Relaxed structures: amorphous Hf80Lu12Ti8 oxide

A learned potential made each cell by melting and quenching, and DFT then relaxed it at 0 K.

A cell of the glass, with its volume free (Hf27Lu4O66Ti3), relaxed in r2SCAN+rVV10:
100
Lattice="10.8556 0 0 0 10.8556 0 0 0 10.8556" pbc="T T T"
O 9.635 6.948 0.1
Hf 6.479 0.421 0.204
O 2.274 9.397 0.251
Hf 1.575 0.414 0.638
O 3.579 0.835 0.604
Hf 1.662 4.947 0.569
Lu 5.428 6.088 0.738
O 1.264 6.943 0.723
O 8.121 1.208 1.045
O 2.606 3.197 1.119
O 9.098 9.302 1.131
O 10.709 1.417 1.339
O 6.934 7.644 1.442
O 5.632 1.983 1.65
O 8.623 4.14 1.644
Hf 2.974 7.907 1.609
O 5.622 10.138 1.577
Hf 10.619 7.929 1.651
O 3.215 5.716 1.773
O 0.405 9.892 1.953
O 0.604 4.417 2.299
Hf 9.436 0.182 2.419
O 5.769 4.638 2.397
Hf 4.245 0.561 2.625
O 4.706 7.375 2.568
O 2.063 0.892 2.696
Hf 7.116 3.105 2.652
O 3.285 9.597 2.839
O 9.657 6.823 2.948
Hf 1.951 2.957 3.072
Hf 6.272 8.744 3.06
O 1.349 7.901 3.152
Hf 9.873 4.976 3.401
O 7.892 9.982 3.491
O 8.587 1.655 3.731
Hf 4.259 5.606 3.685
Hf 1.46 9.959 3.743
O 3.761 2.235 3.776
O 8.073 4.424 4.084
O 10.623 0.172 4.171
O 5.431 10.631 4.177
O 2.526 4.569 4.264
O 6.402 2.44 4.531
O 0.546 2.729 4.541
O 6.262 7.565 4.613
Hf 7.199 0.528 4.879
O 0.032 5.261 5.101
O 3.683 6.966 5.116
O 5.172 4.635 5.152
Lu 1.5 6.983 5.2
O 1.611 9.154 5.539
Hf 10.112 1.561 5.717
Hf 7.026 4.271 5.745
Lu 4.56 2.381 5.758
Ti 1.277 4.001 5.913
O 8.716 0.081 6.165
Hf 5.258 7.465 6.358
O 8.338 2.874 6.555
O 7.167 6.069 6.651
O 0.565 0.497 6.765
O 3.572 0.75 6.785
O 2.863 3.265 6.753
O 0.114 7.47 6.828
O 6.255 0.947 6.878
O 1.905 5.529 6.944
O 6.404 9.259 6.864
O 0.35 2.95 7.1
O 3.953 8.787 7.306
O 5.717 3.586 7.42
Hf 0.801 9.368 7.433
Ti 4.897 10.418 7.413
O 4.763 6.232 7.878
Hf 8.143 10.027 7.949
Hf 1.962 1.529 7.963
Hf 7.178 2.406 8.256
Hf 3.728 4.615 8.285
Hf 0.644 6.281 8.333
Ti 7.82 6.265 8.327
O 9.968 9.563 8.403
O 9.517 5.677 8.589
O 7.99 7.973 8.553
O 2.152 10.414 8.584
O 8.502 0.996 8.834
O 1.64 7.921 8.791
O 3.292 2.61 9.132
O 4.842 10.324 9.202
O 2.112 5.223 9.44
Hf 3.33 8.897 9.399
O 8.202 3.53 9.61
O 0.906 1.374 9.792
O 5.912 1.895 9.822
O 7.327 9.875 9.941
O 4.648 4.569 10.203
O 7.226 6.103 10.151
Lu 9.798 2.034 10.347
O 10.766 4.131 10.569
Hf 9.002 4.991 10.724
Hf 8.005 8.164 10.744
Hf 4.296 2.693 10.837
O 4.144 7.641 10.758

A cell of the glass, with its volume free (Hf27Lu4O66Ti3), relaxed in r2SCAN+rVV10:
100
Lattice="10.7473 0 0 0 10.7473 0 0 0 10.7473" pbc="T T T"
O 2.298 4.41 0.044
O 8.04 5.279 0.084
Hf 9.861 9.17 0.066
O 8.134 7.856 0.233
O 3.858 9.913 0.331
O 8.744 2.603 0.354
O 5.402 7.463 0.475
O 6.432 10.287 0.599
O 6.252 1.893 0.825
O 3.154 1.477 0.892
O 10.588 4.82 0.979
Lu 4.062 5.276 0.991
O 0.568 10.015 1.213
O 10.604 7.427 1.3
Hf 7.942 0.861 1.366
O 2.359 6.643 1.527
O 5.944 4.346 1.575
Hf 8.997 6.199 1.643
Hf 6.697 8.622 1.573
Ti 9.99 3.285 1.928
O 8.767 9.713 1.922
O 9.774 1.431 2.271
O 3.18 3.842 2.638
O 8.517 4.252 2.638
O 7.554 7.146 2.739
Hf 3.152 1.768 2.974
Hf 1.206 7.121 3.116
O 7.242 1.446 3.208
Hf 10.434 10.329 3.187
O 1.299 1.052 3.3
Hf 6.487 3.453 3.28
O 6.302 9.443 3.44
O 10.206 6.198 3.511
O 0.057 3.575 3.596
O 3.907 10.706 3.629
O 1.189 8.997 3.718
O 4.986 2.268 3.888
O 5.373 4.971 4.152
Hf 5.8 0.495 4.439
O 2.7 6.79 4.391
O 9.069 9.213 4.495
Hf 7.398 8.13 4.618
Lu 3.275 4.601 4.66
Hf 9.332 4.795 4.752
O 10.21 0.532 5.016
Hf 0.617 2.124 4.957
Lu 3.139 9.076 5.001
O 2.662 2.374 5.051
O 7.488 3.823 5.073
O 7.999 6.338 5.213
O 5.603 7.539 5.605
Hf 6.202 5.571 5.843
O 7.287 1.081 5.863
O 9.758 3.11 5.911
O 4.809 10.265 5.993
O 1.649 4.693 6.082
Hf 8.834 10.413 6.263
O 2.095 10.502 6.347
O 9.965 5.475 6.538
O 7.249 9.172 6.468
O 4.364 5.141 6.734
O 4.804 2.231 6.881
O 1.135 7.633 6.883
Hf 2.966 1.524 7.03
Hf 7.916 2.679 7.035
O 0.97 2.035 7.07
Ti 5.466 8.987 7.176
O 3.538 8.364 7.334
O 9.963 9.116 7.343
Hf 0.357 3.979 7.444
O 6.798 4.43 7.393
Lu 2.651 6.244 7.501
O 9.005 1.003 7.737
Hf 10.046 7.064 7.759
Hf 1.258 9.403 7.79
Hf 5.005 3.702 8.171
O 8.166 6.861 8.219
O 2.76 3.464 8.271
O 9.443 3.336 8.511
O 5.6 7.55 8.505
O 0.733 5.554 8.682
O 5.241 10.046 8.795
O 6.738 2.465 8.854
O 3.014 0.911 9.032
O 0.282 10.511 9.334
Hf 9.843 1.562 9.482
O 2.198 9.044 9.535
O 10.675 7.707 9.601
O 3.042 6.586 9.686
Hf 6.953 6.648 9.694
Hf 4.101 8.362 9.706
O 5.641 5.044 9.754
O 4.53 2.82 10.034
Ti 2.616 2.83 10.06
Hf 5.001 0.7 10.346
O 8.779 0.091 10.355
O 0.906 2.01 10.384
Hf 6.879 3.567 10.621
Hf 1.945 0.004 10.679
Hf 1.12 6.205 10.657

A cell of the glass, with its volume free (Hf28Lu4O66Ti2), relaxed in r2SCAN+rVV10:
100
Lattice="10.6082 0 0 0 10.6082 0 0 0 10.6082" pbc="T T T"
O 8.357 6.293 0.017
O 8.256 10.425 0.046
O 7.617 3.907 0.133
O 2.762 4.193 0.126
O 5.47 9.836 0.35
O 2.407 1.633 0.527
O 0.415 10.448 0.669
Ti 7.271 8.84 0.813
Hf 4.355 3.128 0.926
O 0.769 7.263 0.979
O 10.281 4.86 1.09
Hf 6.502 5.425 1.053
Hf 1.208 3.515 1.27
Ti 9.534 6.597 1.444
O 6.118 7.538 1.484
O 8.999 8.467 1.539
O 2.408 9.277 1.459
O 8.448 1.86 1.614
Hf 9.359 0.055 1.841
O 4.491 5.165 1.784
Hf 4.429 8.803 1.765
O 6.167 3.522 2
Hf 2.259 0.526 2.331
O 7.267 10.046 2.321
O 3.553 2.257 2.49
O 0.698 1.885 2.575
O 7.929 5.768 2.576
O 3.428 7.353 2.757
Hf 1.431 7.83 2.813
O 1.691 4.718 2.873
O 4.15 10.447 2.928
Hf 7.673 3.096 3.202
O 10.284 6.738 3.226
Hf 3.471 5.422 3.514
O 0.766 9.605 3.527
O 9.198 0.481 3.93
O 6.546 1.596 3.86
O 9.68 3.535 3.94
O 6.146 8.287 4.127
Hf 4.47 1.678 4.239
Hf 7.247 10.162 4.248
O 4.327 3.767 4.322
Hf 7.646 6.707 4.421
O 2.425 1.111 4.543
Hf 0.236 5.262 4.548
O 1.818 6.675 4.509
O 8.614 8.517 4.484
Hf 0.482 2.113 4.6
O 7.039 4.421 4.736
O 1.522 3.663 5.311
Hf 10.156 9.524 5.274
O 5.469 10.476 5.32
O 4.095 6.345 5.382
O 9.107 5.794 5.479
Hf 5.189 8.248 5.92
O 0.316 0.693 6.077
O 6.563 6.687 6.13
O 3.223 8.929 6.129
O 4.457 2.068 6.317
O 7.483 2.168 6.35
Lu 4.807 4.392 6.294
O 0.533 8.254 6.433
O 8.53 10.271 6.449
Hf 8.074 4.177 6.489
O 0.788 5.753 6.512
Hf 2.455 7.095 6.538
O 10.017 3.195 6.595
Lu 2.642 0.395 6.872
Hf 5.956 0.812 7.076
Hf 9.183 1.463 7.281
Hf 1.323 3.962 7.434
O 6.191 9.283 7.374
O 8.553 7.811 7.51
O 6.437 4.413 7.578
O 3.104 4.954 7.56
Hf 10.283 6.89 7.891
O 4.538 7.371 7.907
O 1.753 2.088 8.034
O 8.78 5.38 8.107
O 4.392 0.226 8.227
Lu 6.853 6.477 8.328
O 7.329 0.678 8.556
O 1.81 7.271 8.561
Hf 8.485 9.461 8.598
O 9.999 0.329 8.7
O 8.632 2.758 8.806
O 0.501 5.036 8.918
O 2.016 10.093 8.908
Hf 4.943 9.115 9.122
O 10.17 8.355 9.36
Lu 3.456 5.966 9.543
O 6.931 8.386 9.576
Hf 1.03 1.103 9.702
Hf 9.357 4.374 9.861
O 5.526 5.644 9.923
Hf 1.456 8.62 10.153
Hf 7.454 1.865 10.316
O 5.512 2.134 10.298
O 0.044 2.753 10.381
O 3.626 8.023 10.379

A cell of the glass, with its volume free (Hf27Lu4O66Ti3), relaxed in r2SCAN+rVV10:
100
Lattice="10.5758 0 0 0 10.5758 0 0 0 10.5758" pbc="T T T"
O 5.88 1.724 0.045
Hf 9.42 1.541 0.144
O 0.081 3.284 0.201
Lu 0.788 7.551 0.455
O 4.165 8.904 0.476
Hf 2.717 10.286 0.452
Ti 4.26 2.41 0.607
O 8.007 3.05 0.747
O 2.702 3.657 0.744
O 7.158 7.077 0.813
O 0.709 0.798 0.878
Hf 3.924 5.314 0.908
O 9.769 5.916 0.976
O 6.955 9.657 1.146
O 2.192 6.245 1.59
O 9.497 8.409 1.564
O 5.157 3.732 1.69
Hf 5.588 8.238 1.694
O 1.634 9.137 1.729
O 3.525 1.199 1.894
O 8.925 0.693 1.992
Lu 1.511 2.521 2.319
O 4.841 6.436 2.307
Hf 8.383 6.679 2.354
Hf 10.553 10.077 2.437
Hf 7.189 3.201 2.643
O 7.12 5.248 2.87
O 5.149 9.681 3.024
Hf 7.422 10.169 2.998
O 6.395 1.363 3.069
O 0.761 4.226 3.343
O 7.127 8.012 3.328
O 0.751 0.908 3.541
Hf 1.706 5.985 3.5
O 8.835 3.311 3.692
Hf 4.46 0.841 3.783
O 3.365 4.967 3.909
O 9.899 6.362 3.877
Hf 5.399 5.524 4.149
O 9.415 9.493 4.148
O 2.852 2.317 4.236
O 6.062 3.6 4.395
O 1.494 7.837 4.45
Hf 9.9 4.385 4.917
O 4.478 7.376 4.949
O 3.194 10.248 4.855
O 6.806 9.983 4.99
Hf 10.031 7.833 5.311
Lu 1.426 0.926 5.492
O 6.828 6.176 5.498
O 5.14 1.465 5.62
O 1.403 5.297 5.598
Hf 2.782 3.782 5.659
O 0.336 2.828 5.816
Hf 6.187 8.142 5.796
Hf 2.905 8.433 5.872
O 8.035 1.612 6.071
O 4.563 4.522 6.147
Ti 8.225 10.325 6.129
O 8.28 8.221 6.219
Hf 6.469 2.966 6.255
O 8.425 3.958 6.464
O 9.768 6.054 6.465
O 10.114 0.156 6.655
O 4.672 9.186 6.837
O 0.737 8.088 6.935
O 2.724 2.129 6.994
O 2.282 10.13 7.118
Hf 4.155 0.687 7.206
Hf 9.582 2.334 7.351
Hf 7.843 5.942 7.413
O 3.063 7.06 7.487
O 7.208 10.178 7.522
Hf 1.075 6.009 7.55
O 5.777 6.996 7.662
O 6.367 4.44 7.812
O 2.583 4.564 7.851
O 5.755 1.935 8.015
Hf 4.489 5.374 8.074
O 10.56 4.015 8.207
Hf 0.608 9.804 8.287
O 0.239 1.297 8.825
O 8.464 7.179 8.758
O 8.197 2.106 8.893
Hf 4.476 8.363 8.91
O 4.55 10.419 9.004
Lu 1.75 2.986 9.187
Hf 6.562 0.278 9.304
O 8.237 4.795 9.331
O 0.792 5.985 9.524
O 6.354 8.792 9.478
O 2.16 9.096 9.505
Hf 6.766 3.391 9.606
O 10.242 8.73 9.613
O 4.751 4.069 9.761
O 4.166 6.524 9.868
O 3.067 1.504 9.978
O 8.481 10.495 9.967
Ti 9.908 4.835 10.079
Hf 8.253 8.44 10.257

A cell of the glass, with its volume free (Hf27Lu4O66Ti3), relaxed in r2SCAN+rVV10:
100
Lattice="10.7927 0 0 0 10.7927 0 0 0 10.7927" pbc="T T T"
O 2.002 10.401 0.005
O 9.961 1.126 0.114
Hf 9.033 2.909 0.116
O 4.879 10.09 0.072
Hf 9.088 10.102 0.239
O 2.349 8.028 0.813
O 2.994 1.69 0.949
O 5.47 2.994 0.888
O 2.568 4.9 0.987
Hf 0.932 1.328 1.143
O 0.11 3.217 1.174
O 10.123 6.529 1.403
Lu 6.406 1.028 1.532
Hf 3.542 9.838 1.489
O 7.78 10.336 1.6
Hf 3.751 3.42 1.7
Hf 0.475 8.181 1.751
O 10.738 10.257 1.8
O 8.154 2.499 1.957
O 7.681 6.548 2.001
Hf 3.131 6.586 2.2
O 4.459 8.164 2.447
O 4.565 5.207 2.611
O 4.671 0.138 2.676
O 1.282 6.607 2.909
O 1.378 1.143 3.141
Hf 9.291 6.44 3.296
O 1.978 9.164 3.259
Lu 6.183 6.91 3.468
O 10.242 8.344 3.544
O 3.374 3.04 3.61
O 9.355 4.487 3.622
Hf 8.848 2.482 3.825
O 6.787 9.123 3.906
Hf 0.3 10.345 3.907
O 9.272 0.46 4.011
O 3.258 6.486 4.325
Lu 4.716 9.621 4.419
O 7.082 1.965 4.605
O 0.107 2.828 4.59
O 6.055 4.697 4.582
Hf 4.009 4.659 4.757
O 7.931 6.703 4.772
Hf 1.468 7.486 4.828
Hf 2.037 2.125 4.975
O 10.678 6.186 5.146
Hf 7.718 10.371 5.076
O 3.501 0.574 5.364
Ti 10.345 4.368 5.361
O 5.537 7.521 5.605
O 0.805 0.632 5.684
O 2.253 3.981 5.749
O 0.582 9.133 5.741
Ti 6.652 3.527 5.796
O 8.623 3.565 5.821
O 3.178 8.716 5.767
O 5.934 10.683 5.856
O 4.795 2.979 6.137
O 8.455 8.902 6.39
Hf 7.329 7.101 6.642
Hf 2.271 10.315 6.609
O 8.747 0.646 6.708
O 4.158 5.375 6.715
O 1.893 6.769 6.723
O 6.975 5.091 6.988
Hf 4.002 7.313 7.049
Hf 4.945 1.105 7.098
O 10.422 4.465 7.203
O 2.574 1.843 7.307
Hf 10.054 9.876 7.31
O 6.752 2.582 7.743
Hf 3.309 3.825 7.746
Hf 0.393 6.224 7.917
O 3.816 10.479 8.004
Hf 8.561 4.345 8.051
O 8.884 6.412 8.137
O 5.847 7.707 8.072
O 0.053 8.226 8.152
O 6.405 0.044 8.374
Ti 8.038 1.132 8.356
O 1.176 10.447 8.37
O 1.725 4.629 8.546
O 9.17 2.525 8.809
O 3.215 8.107 8.771
O 4.384 2.038 8.974
O 9.059 10.431 8.978
O 4.505 4.555 9.233
Hf 2.639 1.013 9.345
Hf 5.91 9.227 9.37
Hf 1.5 8.575 9.626
Hf 5.887 3.28 9.729
O 0.998 6.544 9.825
O 1.442 2.459 9.93
O 7.517 4.471 9.953
O 9.892 4.693 10.007
O 7.549 8.576 10.247
O 7.317 1.642 10.318
Hf 1.05 4.473 10.464
Lu 8.612 6.613 10.678
O 10.364 8.558 10.734

A cell of the glass, with its volume free (Hf27Lu4O66Ti3), relaxed in r2SCAN+rVV10:
100
Lattice="10.5312 0 0 0 10.5312 0 0 0 10.5312" pbc="T T T"
Lu 5.993 8.798 0.19
O 7.542 0.72 0.332
Hf 1.039 9.278 0.333
O 8.919 5.673 0.409
Hf 1.567 2.493 0.541
Hf 3.949 5.07 0.464
Hf 6.145 2.263 0.689
O 0.358 4.099 0.704
O 5.76 6.545 0.703
O 9.778 1.918 0.992
O 5.481 4.096 1.363
Hf 3.707 0.155 1.531
Hf 8.968 3.866 1.515
O 0.791 6.477 1.681
O 2.651 3.919 1.77
Lu 9.117 7.455 1.779
O 10.23 9.693 1.929
O 7.629 9.074 2.007
Hf 8.608 0.525 2.147
O 2.242 9.255 2.146
O 4.749 1.73 2.167
O 4.971 9.36 2.248
O 2.123 1.407 2.263
O 7.532 2.443 2.346
O 3.607 6.083 2.345
O 7.774 5.31 2.602
Ti 1.623 5.335 2.742
Hf 5.73 5.463 2.986
O 10.221 4.428 3.232
O 10.056 1.351 3.39
Hf 0.966 10.371 3.488
Hf 3.422 2.599 3.571
O 5.782 7.356 3.561
Hf 6.44 9.195 3.718
O 9.472 7.084 3.799
Lu 3.518 7.788 3.781
O 4.999 3.825 3.909
O 7.605 0.393 3.976
O 2.009 3.927 4.24
O 1.633 6.481 4.282
Ti 8.663 5.387 4.365
Hf 0.06 2.851 4.577
O 10.015 9.508 4.581
O 1.846 1.367 4.722
Lu 6.578 2.449 4.661
O 4.446 1.424 4.812
O 6.867 5.484 4.929
O 2.032 9.214 4.859
O 8.611 3.527 4.962
O 4.738 9.383 4.987
O 4.118 6.078 5.215
Hf 0.174 7.709 5.398
O 7.288 8.842 5.642
Hf 3.162 0.237 5.876
O 9.494 6.083 5.914
Hf 2.36 5.129 5.981
Hf 8.783 10.43 5.985
O 10.143 1.419 6.133
O 0.419 4.023 6.208
O 6.966 1.047 6.284
O 5.604 3.472 6.623
Hf 5.682 5.431 6.554
O 1.655 6.858 6.839
Hf 5.623 8.787 6.761
O 2.676 3.126 6.874
O 9.772 8.799 6.909
O 3.591 9.067 7.192
O 2.015 0.62 7.541
Hf 0.879 2.376 7.523
Hf 9.422 4.792 7.497
O 4.466 1.075 7.58
O 3.655 5.243 7.554
O 5.282 7.118 7.662
O 7.412 5.333 7.87
Ti 6.433 0.946 8
O 8.296 0.083 8.141
O 9.131 2.823 8.087
Hf 4.278 3.248 8.171
Hf 3.119 7.259 8.323
O 9.772 6.526 8.513
O 5.932 9.74 8.457
O 0.598 4.418 8.605
Hf 9.252 8.524 8.834
Hf 3.442 10.254 8.915
O 6.042 2.32 9.109
O 1.776 8.716 9.053
O 0.597 1.914 9.411
O 5.21 4.787 9.355
Hf 9.131 1.473 9.581
O 7.579 7.751 9.65
O 4.076 8.469 9.805
Hf 7.047 5.602 9.88
O 2.479 6.112 9.936
O 10.034 10.155 9.853
O 3.21 3.124 9.973
Hf 0.416 5.801 10.08
O 2.276 0.383 10.511
O 4.85 0.408 10.454
O 7.694 3.574 10.479
O 10.285 7.794 10.483
